Relaxed structures from a DFT study of the Al-terminated θ-CuAl2(110) / 3.3 F atoms per nm² / Al2-terminated θ-CuAl2(110) junction

They can include metastable forms and reference structures, such as a clean host or a free molecule. Learned potentials proposed many of the starting structures, and made any amorphous part.

The stack (Al66Cu36F2), relaxed in r2SCAN under constraints:
104
Lattice="8.3568 0 0 -4.0469 7.3115 0 0 0 37" pbc="T T F"
Al 3.536 1.273 6.5
Al -0.599 3.71 6.5
Al 3.624 6.147 6.5
Cu 1.425 0.054 7.27
Cu -0.642 1.273 7.27
Cu 5.647 2.491 7.27
Cu 3.58 3.71 7.27
Cu 1.512 4.929 7.27
Cu -0.555 6.147 7.27
Al 5.603 0.054 8.041
Al 1.469 2.491 8.041
Al -2.666 4.929 8.041
Al 0 0 9.392
Al 2.85 0.109 9.392
Al 4.222 2.437 9.392
Al -1.285 2.546 9.392
Al 0.088 4.874 9.392
Al 2.937 4.983 9.392
Al 5.603 0.054 10.744
Al 1.469 2.491 10.744
Al -2.666 4.929 10.744
Cu 1.431 0.058 11.503
Cu -0.636 1.272 11.487
Cu 5.646 2.494 11.501
Cu 3.571 3.706 11.494
Cu 1.513 4.932 11.493
Cu -0.557 6.153 11.508
Al -0.594 3.711 12.237
Al 3.63 6.143 12.24
Al 3.531 1.281 12.278
Al 6.281 1.192 13.548
Al 0.776 1.359 13.605
Al 2.166 3.66 13.624
Al 4.992 3.806 13.572
Al -1.993 6.125 13.633
Al 0.847 6.172 13.601
Al -0.541 3.776 14.904
Al 3.661 6.125 14.919
Al 3.432 1.29 14.981
Cu -0.687 1.322 15.685
Cu 1.369 0.085 15.775
Cu 3.614 3.739 15.791
Cu 1.497 4.913 15.751
Cu -0.586 6.178 15.762
Al 5.665 2.547 15.865
Al 1.531 7.304 16.122
Al 1.431 2.526 16.534
Al -2.581 5.015 16.612
F 5.612 0.051 17.922
Al 0.037 0.551 17.94
Al 2.668 4.704 17.95
Al -0.046 4.865 17.949
F 3.586 6.237 17.948
Al 2.704 0.127 17.956
Al 4.104 2.492 18.086
Cu -1.385 2.731 18.062
Al 1.355 2.563 19.348
Al -2.643 4.889 19.384
Al 5.505 0.137 19.715
Cu 1.322 0.087 20.117
Cu 1.42 4.989 20.134
Cu -0.64 6.213 20.132
Cu -0.723 1.339 20.19
Cu 5.551 2.536 20.208
Cu 3.5 3.798 20.153
Al 3.387 1.357 20.903
Al -0.662 3.757 20.929
Al 3.572 6.189 20.961
Al 6.22 1.267 22.309
Al 0.719 1.391 22.272
Al 2.079 3.717 22.274
Al 4.934 3.841 22.28
Al -2.048 6.163 22.264
Al 0.787 6.239 22.282
Al 3.47 1.336 23.62
Al -0.652 3.771 23.624
Al 3.57 6.203 23.646
Cu 1.368 0.114 24.378
Cu -0.699 1.333 24.378
Cu 5.591 2.551 24.378
Cu 3.523 3.77 24.378
Cu 1.456 4.989 24.378
Cu -0.611 6.207 24.378
Al 5.547 0.114 25.149
Al 1.412 2.551 25.149
Al -2.722 4.989 25.149
Al 8.3 0.06 26.5
Al 2.793 0.169 26.5
Al 4.166 2.497 26.5
Al -1.341 2.606 26.5
Al 0.031 4.934 26.5
Al 2.881 5.043 26.5
Al 5.547 0.114 27.852
Al 1.412 2.551 27.852
Al -2.722 4.989 27.852
Cu 1.368 0.114 28.622
Cu -0.699 1.333 28.622
Cu 5.591 2.551 28.622
Cu 3.523 3.77 28.622
Cu 1.456 4.989 28.622
Cu -0.611 6.207 28.622
Al 3.479 1.333 29.392
Al -0.655 3.77 29.392
Al 3.567 6.207 29.392

The stack (Al66Cu36F2), relaxed in r2SCAN under constraints:
104
Lattice="8.3568 0 0 -4.0469 7.3115 0 0 0 37" pbc="T T F"
Al 3.536 1.273 6.5
Al -0.599 3.71 6.5
Al 3.624 6.147 6.5
Cu 1.425 0.054 7.27
Cu -0.642 1.273 7.27
Cu 5.647 2.491 7.27
Cu 3.58 3.71 7.27
Cu 1.512 4.929 7.27
Cu -0.555 6.147 7.27
Al 5.603 0.054 8.041
Al 1.469 2.491 8.041
Al -2.666 4.929 8.041
Al 0 0 9.392
Al 2.85 0.109 9.392
Al 4.222 2.437 9.392
Al -1.285 2.546 9.392
Al 0.088 4.874 9.392
Al 2.937 4.983 9.392
Al 5.603 0.054 10.744
Al 1.469 2.491 10.744
Al -2.666 4.929 10.744
Cu 1.419 0.056 11.502
Cu -0.652 1.272 11.487
Cu 5.647 2.497 11.496
Cu 3.574 3.717 11.508
Cu 1.516 4.932 11.494
Cu -0.547 6.147 11.481
Al 3.538 1.272 12.221
Al -0.587 3.706 12.237
Al 3.61 6.16 12.263
Al -1.941 6.103 13.535
Al 6.301 1.204 13.618
Al 0.757 1.38 13.572
Al 2.111 3.684 13.629
Al 4.94 3.678 13.596
Al 0.874 6.227 13.601
Al 3.548 1.336 14.91
Al -0.596 3.711 14.939
Al 3.483 6.137 14.971
Cu -2.695 4.931 15.581
Cu 5.6 2.462 15.744
Cu -0.565 6.254 15.724
Al 1.38 0.032 15.845
Cu -0.632 1.306 15.777
Cu 3.53 3.721 15.764
Cu 1.447 4.951 15.771
Al 5.572 0.092 16.562
Al 1.523 2.565 16.617
Al 6.777 2.279 17.937
Al 4.115 2.533 17.949
F -0.755 3.837 17.895
Al 2.839 5.007 17.942
F 5.571 5.01 17.891
Al 0.195 5.323 17.939
Al 8.233 0.084 18.082
Al 2.782 0.266 18.087
Al 5.517 0.136 19.349
Al 1.456 2.529 19.383
Al -2.759 5.02 19.622
Cu -0.72 1.387 20.147
Cu 5.56 2.573 20.138
Cu 3.498 3.794 20.139
Cu 1.419 4.985 20.12
Cu 1.337 0.133 20.184
Cu -0.631 6.222 20.156
Al 3.475 1.347 20.915
Al 3.497 6.245 20.88
Al -0.659 3.78 20.951
Al 6.21 1.293 22.26
Al 0.707 1.417 22.269
Al 2.082 3.741 22.255
Al 4.926 3.832 22.267
Al -2.048 6.167 22.281
Al 0.803 6.282 22.258
Al 3.476 1.346 23.612
Al -0.66 3.784 23.634
Al 3.555 6.225 23.6
Cu 1.363 0.129 24.362
Cu -0.705 1.348 24.362
Cu 5.585 2.566 24.362
Cu 3.517 3.785 24.362
Cu 1.45 5.003 24.362
Cu -0.617 6.222 24.362
Al 5.541 0.129 25.132
Al 1.406 2.566 25.132
Al -2.728 5.003 25.132
Al 8.295 0.075 26.484
Al 2.787 0.183 26.484
Al 4.16 2.512 26.484
Al -1.347 2.62 26.484
Al 0.025 4.949 26.484
Al 2.875 5.058 26.484
Al 5.541 0.129 27.835
Al 1.406 2.566 27.835
Al -2.728 5.003 27.835
Cu 1.363 0.129 28.606
Cu -0.705 1.348 28.606
Cu 5.585 2.566 28.606
Cu 3.517 3.785 28.606
Cu 1.45 5.003 28.606
Cu -0.617 6.222 28.606
Al 3.474 1.348 29.376
Al -0.661 3.785 29.376
Al 3.561 6.222 29.376

The stack (Al66Cu36F2), relaxed in r2SCAN under constraints:
104
Lattice="8.3568 0 0 -4.0469 7.3115 0 0 0 37" pbc="T T F"
Al 3.536 1.273 6.5
Al -0.599 3.71 6.5
Al 3.624 6.147 6.5
Cu 1.425 0.054 7.27
Cu -0.642 1.273 7.27
Cu 5.647 2.491 7.27
Cu 3.58 3.71 7.27
Cu 1.512 4.929 7.27
Cu -0.555 6.147 7.27
Al 5.603 0.054 8.041
Al 1.469 2.491 8.041
Al -2.666 4.929 8.041
Al 0 0 9.392
Al 2.85 0.109 9.392
Al 4.222 2.437 9.392
Al -1.285 2.546 9.392
Al 0.088 4.874 9.392
Al 2.937 4.983 9.392
Al 5.603 0.054 10.744
Al 1.469 2.491 10.744
Al -2.666 4.929 10.744
Cu 1.433 0.049 11.485
Cu -0.652 1.266 11.487
Cu 5.631 2.498 11.506
Cu 3.574 3.71 11.511
Cu 1.519 4.937 11.505
Cu -0.553 6.153 11.51
Al -0.596 3.704 12.199
Al 3.632 6.147 12.244
Al 3.521 1.282 12.317
Al 0.817 1.348 13.528
Al 6.245 1.22 13.561
Al 2.135 3.674 13.647
Al 4.984 3.782 13.631
Al -2.024 6.138 13.627
Al 0.827 6.189 13.616
Al -0.679 3.916 14.848
Al 3.596 6.123 14.928
Al 3.379 1.381 15.075
Cu 1.321 0.061 15.771
Al -0.554 1.486 15.79
Cu 5.649 2.531 15.767
Cu 3.571 3.782 15.768
Cu 1.434 4.905 15.773
Cu -0.623 6.214 15.786
Al 5.521 0.074 16.118
Al -2.651 4.93 16.579
Cu 1.676 2.422 16.825
F 5.595 0.108 17.922
Al 2.618 4.681 17.938
Al 2.732 0.175 17.953
Al 4.158 2.576 17.96
Al -0.047 4.923 17.954
F 3.528 6.222 17.951
Al 0.146 0.432 18.056
Al -1.396 2.685 18.089
Al 1.381 2.576 19.41
Al -2.674 4.963 19.404
Al 5.511 0.14 19.727
Cu -0.631 6.238 20.139
Cu 1.342 0.108 20.18
Cu -0.726 1.35 20.204
Cu 5.54 2.559 20.175
Cu 3.503 3.812 20.153
Cu 1.423 5.004 20.153
Al 3.404 1.379 20.932
Al -0.669 3.784 20.941
Al 3.571 6.2 20.987
Al 6.213 1.288 22.317
Al 0.718 1.407 22.299
Al 2.082 3.731 22.286
Al 4.927 3.841 22.287
Al -2.048 6.163 22.289
Al 0.791 6.259 22.301
Al 3.471 1.343 23.642
Al -0.657 3.778 23.642
Al 3.564 6.214 23.673
Cu 1.364 0.122 24.397
Cu -0.703 1.34 24.397
Cu 5.587 2.559 24.397
Cu 3.519 3.777 24.397
Cu 1.452 4.996 24.397
Cu -0.615 6.214 24.397
Al 5.543 0.122 25.167
Al 1.408 2.559 25.167
Al -2.726 4.996 25.167
Al 8.296 0.067 26.519
Al 2.789 0.176 26.519
Al 4.162 2.504 26.519
Al -1.345 2.613 26.519
Al 0.027 4.942 26.519
Al 2.877 5.05 26.519
Al 5.543 0.122 27.87
Al 1.408 2.559 27.87
Al -2.726 4.996 27.87
Cu 1.364 0.122 28.641
Cu -0.703 1.34 28.641
Cu 5.587 2.559 28.641
Cu 3.519 3.777 28.641
Cu 1.452 4.996 28.641
Cu -0.615 6.214 28.641
Al 3.476 1.34 29.411
Al -0.659 3.777 29.411
Al 3.563 6.214 29.411

The stack (Al66Cu36F2), relaxed in r2SCAN under constraints:
104
Lattice="8.3568 0 0 -4.0469 7.3115 0 0 0 37" pbc="T T F"
Al 3.536 1.273 6.5
Al -0.599 3.71 6.5
Al 3.624 6.147 6.5
Cu 1.425 0.054 7.27
Cu -0.642 1.273 7.27
Cu 5.647 2.491 7.27
Cu 3.58 3.71 7.27
Cu 1.512 4.929 7.27
Cu -0.555 6.147 7.27
Al 5.603 0.054 8.041
Al 1.469 2.491 8.041
Al -2.666 4.929 8.041
Al 0 0 9.392
Al 2.85 0.109 9.392
Al 4.222 2.437 9.392
Al -1.285 2.546 9.392
Al 0.088 4.874 9.392
Al 2.937 4.983 9.392
Al 5.603 0.054 10.744
Al 1.469 2.491 10.744
Al -2.666 4.929 10.744
Cu 1.422 0.054 11.496
Cu -0.652 1.275 11.501
Cu 5.644 2.495 11.5
Cu 3.579 3.711 11.509
Cu 1.518 4.927 11.511
Cu -0.543 6.145 11.481
Al 3.533 1.27 12.225
Al -0.604 3.714 12.291
Al 3.633 6.145 12.261
Al -1.963 6.032 13.537
Al 6.305 1.228 13.609
Al 0.78 1.383 13.556
Al 2.157 3.678 13.638
Al 5.001 3.75 13.64
Al 0.857 6.204 13.605
Al 3.56 1.339 14.896
Al -0.682 3.765 15.028
Al 3.592 6.028 14.959
Cu -0.581 6.177 15.749
Cu -0.612 1.248 15.759
Cu 5.663 2.495 15.756
Cu 3.562 3.679 15.772
Cu 1.489 4.938 15.774
Al -2.641 7.311 15.77
Al 5.612 0.057 16.155
Al 1.378 2.607 16.575
Cu -2.661 4.892 16.713
Al -1.222 2.546 17.938
Al 4.471 2.789 17.926
Al 0.093 4.816 17.944
Al 2.98 4.937 17.934
F 5.551 0.081 17.953
F 3.546 1.26 17.956
Al -1.377 7.019 18.03
Al -4.013 7.298 18.068
Al 1.385 2.532 19.375
Al -2.659 4.912 19.375
Al 5.617 0.043 19.753
Cu 5.653 2.496 20.145
Cu 3.568 3.681 20.127
Cu 1.522 4.921 20.131
Cu 1.444 0.071 20.182
Cu -0.642 1.274 20.159
Cu -0.55 6.123 20.172
Al -0.611 3.713 20.943
Al 3.676 6.107 20.9
Al 3.505 1.294 20.974
Al 6.285 1.23 22.296
Al 0.782 1.337 22.283
Al 2.158 3.661 22.269
Al 4.997 3.764 22.272
Al -1.986 6.081 22.287
Al 0.866 6.195 22.297
Al -0.611 3.717 23.637
Al 3.618 6.149 23.621
Al 3.523 1.281 23.658
Cu 1.414 0.061 24.384
Cu -0.654 1.279 24.384
Cu 5.636 2.498 24.384
Cu 3.569 3.716 24.384
Cu 1.501 4.935 24.384
Cu -0.566 6.154 24.384
Al 5.592 0.061 25.154
Al 1.458 2.498 25.154
Al -2.677 4.935 25.154
Al 8.346 0.006 26.506
Al 2.838 0.115 26.506
Al 4.211 2.443 26.506
Al -1.296 2.552 26.506
Al 0.076 4.881 26.506
Al 2.926 4.989 26.506
Al 5.592 0.061 27.857
Al 1.458 2.498 27.857
Al -2.677 4.935 27.857
Cu 1.414 0.061 28.627
Cu -0.654 1.279 28.627
Cu 5.636 2.498 28.627
Cu 3.569 3.716 28.627
Cu 1.501 4.935 28.627
Cu -0.566 6.154 28.627
Al 3.525 1.279 29.398
Al -0.61 3.716 29.398
Al 3.612 6.154 29.398

The stack (Al68Cu37F2), relaxed in r2SCAN under constraints:
107
Lattice="8.3568 0 0 -4.0469 7.3115 0 0 0 37" pbc="T T F"
Al 3.536 1.273 6.5
Al -0.599 3.71 6.5
Al 3.624 6.147 6.5
Cu 1.425 0.054 7.27
Cu -0.642 1.273 7.27
Cu 5.647 2.491 7.27
Cu 3.58 3.71 7.27
Cu 1.512 4.929 7.27
Cu -0.555 6.147 7.27
Al 5.603 0.054 8.041
Al 1.469 2.491 8.041
Al -2.666 4.929 8.041
Al 0 0 9.392
Al 2.85 0.109 9.392
Al 4.222 2.437 9.392
Al -1.285 2.546 9.392
Al 0.088 4.874 9.392
Al 2.937 4.983 9.392
Al 5.603 0.054 10.744
Al 1.469 2.491 10.744
Al -2.666 4.929 10.744
Cu 1.426 0.061 11.489
Cu -0.65 1.267 11.496
Cu 5.647 2.492 11.501
Cu 3.579 3.71 11.494
Cu 1.512 4.928 11.503
Cu -0.547 6.152 11.489
Al -0.604 3.714 12.246
Al 3.622 6.146 12.249
Al 3.545 1.276 12.254
Al 6.275 1.243 13.626
Al 0.758 1.357 13.564
Al 2.165 3.684 13.606
Al 4.994 3.753 13.608
Al -1.988 6.076 13.553
Al 0.87 6.204 13.606
Al -0.621 3.717 14.937
Al 3.574 1.276 14.954
Al 3.525 6.198 14.96
Cu 1.39 0.056 15.582
Cu 3.583 3.764 15.719
Cu -0.584 6.169 15.679
Cu -0.665 1.306 15.754
Cu 5.617 2.52 15.787
Cu 1.468 4.927 15.774
Al 1.524 2.455 16.239
Al -2.662 5.013 16.4
Al 5.497 0.081 16.655
Al -3.84 7.296 17.74
Al 0.118 5.132 17.846
Al 6.776 2.241 17.946
Al 2.892 5.141 17.851
F 1.878 2.113 18.016
Cu 4.731 3.526 18.092
F -0.255 3.399 18.298
Al -2.322 5.423 19.12
Al -0.198 7.271 19.333
Al 6.593 0.066 19.373
Al 2.732 2.937 19.397
Al 5.363 2.648 20.377
Al 1.026 0.245 20.537
Al 1.259 5.068 20.531
Cu 3.214 1.411 21.273
Cu 1.161 2.674 21.343
Cu 5.276 0.187 21.416
Cu -0.918 3.901 21.351
Cu 5.376 5.084 21.433
Cu 3.314 6.276 21.458
Al 7.383 1.478 22.048
Al -0.883 6.294 22.145
Al 3.31 3.838 22.17
Al 1.835 1.415 23.461
Al 4.637 1.48 23.476
Al 6.021 3.808 23.489
Al 0.525 3.903 23.468
Al 1.871 6.246 23.516
Al 4.764 6.406 23.506
Al 7.413 1.441 24.801
Al -0.856 6.322 24.847
Al 3.275 3.867 24.857
Cu 5.301 0.223 25.584
Cu 3.234 1.442 25.584
Cu 1.166 2.66 25.584
Cu -0.901 3.879 25.584
Cu 5.389 5.097 25.584
Cu 3.321 6.316 25.584
Al 1.122 0.223 26.355
Al 5.345 2.66 26.355
Al 1.21 5.097 26.355
Al 3.876 0.169 27.706
Al 6.726 0.277 27.706
Al -0.259 2.606 27.706
Al 2.591 2.715 27.706
Al 3.964 5.043 27.706
Al -1.543 5.152 27.706
Al 1.122 0.223 29.058
Al 5.345 2.66 29.058
Al 1.21 5.097 29.058
Cu 5.301 0.223 29.828
Cu 3.234 1.442 29.828
Cu 1.166 2.66 29.828
Cu -0.901 3.879 29.828
Cu 5.389 5.097 29.828
Cu 3.321 6.316 29.828
Al 7.412 1.442 30.598
Al 3.277 3.879 30.598
Al -0.857 6.316 30.598

One of the parted halves (Al36Cu18F2), relaxed in r2SCAN with the first 27 atoms held:
56
Lattice="8.3568 0 0 -4.0469 7.3115 0 0 0 37" pbc="T T F"
Cu 1.426 0.064 24.319
Cu -0.642 1.282 24.319
Cu 5.648 2.501 24.319
Cu 3.581 3.72 24.319
Cu 1.513 4.938 24.319
Cu -0.554 6.157 24.319
Al 5.604 0.064 25.089
Al 1.469 2.501 25.089
Al -2.665 4.938 25.089
Al 0.001 0.01 26.44
Al 2.85 0.118 26.44
Al 4.223 2.447 26.44
Al -1.284 2.555 26.44
Al 0.088 4.884 26.44
Al 2.938 4.993 26.44
Al 5.604 0.064 27.792
Al 1.469 2.501 27.792
Al -2.665 4.938 27.792
Cu 1.426 0.064 28.562
Cu -0.642 1.282 28.562
Cu 5.648 2.501 28.562
Cu 3.581 3.72 28.562
Cu 1.513 4.938 28.562
Cu -0.554 6.157 28.562
Al 3.537 1.282 29.333
Al -0.598 3.72 29.333
Al 3.624 6.157 29.333
F 7.615 1.312 16.919
F -2.55 7.305 16.918
Al 4.267 7.251 17.933
Al 2.99 0.187 18
Al 4.198 2.548 17.971
Al -1.287 2.711 18.003
Al 0.188 4.914 17.967
Al 2.94 4.996 18.004
Al 5.621 0.028 19.412
Al 1.495 2.546 19.392
Al -2.706 4.935 19.409
Cu 1.424 0.085 20.065
Cu -0.623 1.291 20.065
Cu 5.648 2.473 20.072
Cu -0.58 6.143 20.073
Cu 3.585 3.73 20.165
Cu 1.518 4.947 20.164
Al 3.541 1.276 20.867
Al -0.607 3.721 20.868
Al 3.634 6.172 20.913
Al 6.303 1.235 22.21
Al 0.781 1.333 22.208
Al 2.147 3.651 22.24
Al 5.021 3.781 22.229
Al -1.98 6.117 22.21
Al 0.87 6.228 22.229
Al 3.538 1.283 23.552
Al -0.598 3.72 23.553
Al 3.623 6.155 23.577

One of the parted halves (Al36Cu18F2), relaxed in r2SCAN with the first 21 atoms held:
56
Lattice="8.3568 0 0 -4.0469 7.3115 0 0 0 37" pbc="T T F"
Al 3.536 1.273 6.5
Al -0.599 3.71 6.5
Al 3.624 6.147 6.5
Cu 1.425 0.054 7.27
Cu -0.642 1.273 7.27
Cu 5.647 2.491 7.27
Cu 3.58 3.71 7.27
Cu 1.512 4.929 7.27
Cu -0.555 6.147 7.27
Al 5.603 0.054 8.041
Al 1.469 2.491 8.041
Al -2.666 4.929 8.041
Al 0 0 9.392
Al 2.85 0.109 9.392
Al 4.222 2.437 9.392
Al -1.285 2.546 9.392
Al 0.088 4.874 9.392
Al 2.937 4.983 9.392
Al 5.603 0.054 10.744
Al 1.469 2.491 10.744
Al -2.666 4.929 10.744
Cu 1.428 0.051 11.503
Cu -0.641 1.27 11.489
Cu 5.644 2.492 11.489
Cu 3.575 3.711 11.503
Cu 1.513 4.934 11.505
Cu -0.551 6.151 11.505
Al -0.601 3.707 12.243
Al 3.536 1.276 12.274
Al 3.626 6.148 12.273
Al 6.283 1.21 13.575
Al 0.795 1.334 13.589
Al 2.152 3.67 13.612
Al 5.002 3.78 13.589
Al -1.968 6.099 13.612
Al 0.869 6.203 13.616
Al -0.591 3.727 14.907
Al 3.525 1.276 14.956
Al 3.627 6.142 14.955
Cu -0.639 1.284 15.654
Cu 5.652 2.502 15.654
Cu 3.553 3.698 15.75
Cu 1.423 0.027 15.751
Cu 1.509 4.951 15.756
Cu -0.538 6.158 15.756
Al 5.628 0.1 16.428
Al 1.427 2.49 16.409
Al -2.651 4.893 16.409
Al 2.843 0.266 17.82
Al -1.286 2.55 17.816
Al 4.322 2.466 17.85
Al 3.073 5.056 17.818
Al -0.027 0.105 17.853
Al 0.043 4.803 17.885
F 1.583 4.856 18.901
F -0.653 6.177 18.901

One of the parted halves (Al36Cu18F), relaxed in r2SCAN with the first 27 atoms held:
55
Lattice="8.3568 0 0 -4.0469 7.3115 0 0 0 37" pbc="T T F"
Cu 1.426 0.064 24.319
Cu -0.642 1.282 24.319
Cu 5.648 2.501 24.319
Cu 3.581 3.72 24.319
Cu 1.513 4.938 24.319
Cu -0.554 6.157 24.319
Al 5.604 0.064 25.089
Al 1.469 2.501 25.089
Al -2.665 4.938 25.089
Al 0.001 0.01 26.44
Al 2.85 0.118 26.44
Al 4.223 2.447 26.44
Al -1.284 2.555 26.44
Al 0.088 4.884 26.44
Al 2.938 4.993 26.44
Al 5.604 0.064 27.792
Al 1.469 2.501 27.792
Al -2.665 4.938 27.792
Cu 1.426 0.064 28.562
Cu -0.642 1.282 28.562
Cu 5.648 2.501 28.562
Cu 3.581 3.72 28.562
Cu 1.513 4.938 28.562
Cu -0.554 6.157 28.562
Al 3.537 1.282 29.333
Al -0.598 3.72 29.333
Al 3.624 6.157 29.333
F -0.649 1.284 16.91
Al 2.87 0.085 17.965
Al 4.196 2.481 17.966
Al -1.288 2.652 17.993
Al 0.116 4.915 17.965
Al 2.907 4.966 17.966
Al 4.313 7.228 17.989
Al 1.472 2.537 19.345
Al -2.667 4.94 19.303
Al 5.598 0.031 19.352
Cu 1.422 0.084 20.091
Cu -0.643 1.284 20.08
Cu 5.648 2.484 20.088
Cu 3.589 3.735 20.122
Cu 1.511 4.939 20.149
Cu -0.566 6.146 20.122
Al 3.533 1.286 20.827
Al -0.61 3.718 20.87
Al 3.634 6.161 20.869
Al 6.298 1.225 22.213
Al 0.773 1.342 22.214
Al 2.153 3.65 22.228
Al 5.007 3.774 22.221
Al -1.982 6.103 22.221
Al 0.872 6.227 22.228
Al 3.536 1.283 23.538
Al -0.594 3.717 23.556
Al 3.621 6.159 23.557

One of the parted halves (Al36Cu18F2), relaxed in r2SCAN with the first 27 atoms held:
56
Lattice="8.3568 0 0 -4.0469 7.3115 0 0 0 37" pbc="T T F"
Cu 1.426 0.064 24.319
Cu -0.642 1.282 24.319
Cu 5.648 2.501 24.319
Cu 3.581 3.72 24.319
Cu 1.513 4.938 24.319
Cu -0.554 6.157 24.319
Al 5.604 0.064 25.089
Al 1.469 2.501 25.089
Al -2.665 4.938 25.089
Al 0.001 0.01 26.44
Al 2.85 0.118 26.44
Al 4.223 2.447 26.44
Al -1.284 2.555 26.44
Al 0.088 4.884 26.44
Al 2.938 4.993 26.44
Al 5.604 0.064 27.792
Al 1.469 2.501 27.792
Al -2.665 4.938 27.792
Cu 1.426 0.064 28.562
Cu -0.642 1.282 28.562
Cu 5.648 2.501 28.562
Cu 3.581 3.72 28.562
Cu 1.513 4.938 28.562
Cu -0.554 6.157 28.562
Al 3.537 1.282 29.333
Al -0.598 3.72 29.333
Al 3.624 6.157 29.333
F 7.613 1.311 16.919
F -2.551 7.303 16.919
Al 4.267 7.25 17.935
Al 2.988 0.187 18
Al 4.198 2.547 17.969
Al -1.292 2.711 18.002
Al 0.186 4.913 17.968
Al 2.938 4.996 18.003
Al 5.619 0.027 19.412
Al 1.494 2.545 19.391
Al -2.707 4.935 19.411
Cu 1.423 0.084 20.065
Cu -0.624 1.291 20.065
Cu 5.647 2.472 20.072
Cu -0.581 6.143 20.073
Cu 3.583 3.729 20.164
Cu 1.517 4.946 20.164
Al 3.54 1.276 20.867
Al -0.608 3.72 20.867
Al 3.632 6.172 20.913
Al 6.302 1.235 22.21
Al 0.78 1.333 22.208
Al 2.146 3.651 22.24
Al 5.02 3.781 22.229
Al -1.98 6.117 22.21
Al 0.869 6.228 22.229
Al 3.537 1.283 23.552
Al -0.598 3.72 23.552
Al 3.623 6.155 23.577

One of the parted halves (Al36Cu18F2), relaxed in r2SCAN with the first 21 atoms held:
56
Lattice="8.3568 0 0 -4.0469 7.3115 0 0 0 37" pbc="T T F"
Al 3.536 1.273 6.5
Al -0.599 3.71 6.5
Al 3.624 6.147 6.5
Cu 1.425 0.054 7.27
Cu -0.642 1.273 7.27
Cu 5.647 2.491 7.27
Cu 3.58 3.71 7.27
Cu 1.512 4.929 7.27
Cu -0.555 6.147 7.27
Al 5.603 0.054 8.041
Al 1.469 2.491 8.041
Al -2.666 4.929 8.041
Al 0 0 9.392
Al 2.85 0.109 9.392
Al 4.222 2.437 9.392
Al -1.285 2.546 9.392
Al 0.088 4.874 9.392
Al 2.937 4.983 9.392
Al 5.603 0.054 10.744
Al 1.469 2.491 10.744
Al -2.666 4.929 10.744
Cu 1.426 0.06 11.505
Cu -0.638 1.276 11.505
Cu 5.65 2.488 11.503
Cu 3.581 3.707 11.489
Cu 1.509 4.929 11.489
Cu -0.559 6.148 11.503
Al 3.621 6.144 12.244
Al 3.539 1.274 12.274
Al -0.599 3.713 12.274
Al 6.302 1.225 13.613
Al 0.782 1.328 13.615
Al 2.149 3.647 13.576
Al 5.017 3.77 13.59
Al -1.982 6.107 13.612
Al 0.868 6.217 13.589
Al 3.632 6.163 14.907
Al 3.54 1.267 14.956
Al -0.609 3.712 14.956
Cu 3.583 3.721 15.654
Cu 1.517 4.939 15.655
Cu -0.581 6.135 15.749
Cu 1.423 0.075 15.756
Cu -0.624 1.282 15.756
Cu 5.647 2.464 15.751
Al 5.619 0.019 16.408
Al 1.493 2.537 16.429
Al -2.707 4.926 16.411
Al 2.988 0.178 17.822
Al 4.195 2.54 17.85
Al -1.289 2.703 17.819
Al 2.938 4.987 17.816
Al 0.187 4.906 17.853
Al 4.266 7.242 17.887
F 7.614 1.303 18.902
F -2.552 7.296 18.903

One of the parted halves (Al30Cu18), relaxed in r2SCAN with the first 27 atoms held:
48
Lattice="8.3568 0 0 -4.0469 7.3115 0 0 0 37" pbc="T T F"
Cu 1.426 0.064 24.319
Cu -0.642 1.282 24.319
Cu 5.648 2.501 24.319
Cu 3.581 3.72 24.319
Cu 1.513 4.938 24.319
Cu -0.554 6.157 24.319
Al 5.604 0.064 25.089
Al 1.469 2.501 25.089
Al -2.665 4.938 25.089
Al 0.001 0.01 26.44
Al 2.85 0.118 26.44
Al 4.223 2.447 26.44
Al -1.284 2.555 26.44
Al 0.088 4.884 26.44
Al 2.938 4.993 26.44
Al 5.604 0.064 27.792
Al 1.469 2.501 27.792
Al -2.665 4.938 27.792
Cu 1.426 0.064 28.562
Cu -0.642 1.282 28.562
Cu 5.648 2.501 28.562
Cu 3.581 3.72 28.562
Cu 1.513 4.938 28.562
Cu -0.554 6.157 28.562
Al 3.537 1.282 29.333
Al -0.598 3.72 29.333
Al 3.624 6.157 29.333
Al 5.604 0.064 19.635
Al 1.469 2.501 19.635
Al -2.665 4.938 19.637
Cu 1.425 0.063 20.12
Cu -0.642 1.282 20.12
Cu 5.647 2.501 20.123
Cu 3.58 3.72 20.122
Cu 1.513 4.938 20.123
Cu -0.555 6.157 20.123
Al 3.535 1.283 20.817
Al -0.599 3.72 20.817
Al 3.623 6.157 20.816
Al 6.301 1.247 22.231
Al 0.772 1.318 22.231
Al 2.165 3.683 22.231
Al 4.993 3.755 22.232
Al -1.968 6.121 22.232
Al 0.861 6.194 22.232
Al 3.537 1.282 23.559
Al -0.598 3.72 23.559
Al 3.625 6.156 23.559

One of the parted halves (Al30Cu18F), relaxed in r2SCAN with the first 21 atoms held:
49
Lattice="8.3568 0 0 -4.0469 7.3115 0 0 0 37" pbc="T T F"
Al 3.536 1.273 6.5
Al -0.599 3.71 6.5
Al 3.624 6.147 6.5
Cu 1.425 0.054 7.27
Cu -0.642 1.273 7.27
Cu 5.647 2.491 7.27
Cu 3.58 3.71 7.27
Cu 1.512 4.929 7.27
Cu -0.555 6.147 7.27
Al 5.603 0.054 8.041
Al 1.469 2.491 8.041
Al -2.666 4.929 8.041
Al 0 0 9.392
Al 2.85 0.109 9.392
Al 4.222 2.437 9.392
Al -1.285 2.546 9.392
Al 0.088 4.874 9.392
Al 2.937 4.983 9.392
Al 5.603 0.054 10.744
Al 1.469 2.491 10.744
Al -2.666 4.929 10.744
Cu 1.424 0.054 11.482
Cu -0.642 1.273 11.494
Cu 5.648 2.492 11.482
Cu 3.58 3.711 11.482
Cu 1.513 4.929 11.494
Cu -0.555 6.146 11.482
Al 3.536 1.273 12.251
Al -0.609 3.716 12.289
Al 3.634 6.141 12.29
Al 6.301 1.238 13.578
Al 0.771 1.308 13.578
Al 2.167 3.675 13.578
Al 4.996 3.749 13.587
Al -1.97 6.108 13.587
Al 0.858 6.183 13.578
Al 3.536 1.273 15.006
Al -0.67 3.753 15.095
Al 3.696 6.105 15.094
Cu 1.433 0.047 15.682
Cu -0.642 1.273 15.687
Cu 5.64 2.499 15.683
Cu 3.59 3.707 15.682
Cu 1.513 4.929 15.687
Cu -0.564 6.151 15.683
Al 5.609 0.051 16.165
Al 1.464 2.494 16.164
Al -2.666 4.929 16.629
F -2.673 4.932 18.289
